Relaxed structures from a DFT study of gaseous AlH(SiH3); name: hydrido(silyl)aluminium

They can include metastable forms and fragments. An ion may have rearranged or come apart. Learned potentials proposed many of the starting structures.

The neutral form of AlH(SiH3) (1 Al, 4 H and 1 Si atoms, doublet), relaxed in ωB97X-D3(BJ):
6
pbc="F F F"
Al 1.113 -0.405 -1.353
H 1.059 -1.974 -1.662
Si -0.309 0.463 0.452
H -1.738 0.117 0.215
H 0.095 -0.14 1.753
H -0.22 1.939 0.594

The cation of AlH(SiH3) (1 Al, 4 H and 1 Si atoms, charge +1, singlet), relaxed in ωB97X-D3(BJ):
6
pbc="F F F"
Al 0.749 -0.856 -1.052
H 1.504 -1.717 -2.112
Si -0.433 0.494 0.607
H -1.857 0.19 0.371
H 0.084 0.008 1.901
H -0.048 1.881 0.284

The anion of AlH(SiH3) (1 Al, 4 H and 1 Si atoms, charge -1, singlet), relaxed in ωB97X-D3(BJ):
6
pbc="F F F"
Al 1.337 -0.304 -1.558
H 0.784 -1.877 -1.326
Si -0.221 0.421 0.333
H -1.686 0.077 0.166
H 0.095 -0.203 1.676
H -0.309 1.885 0.708
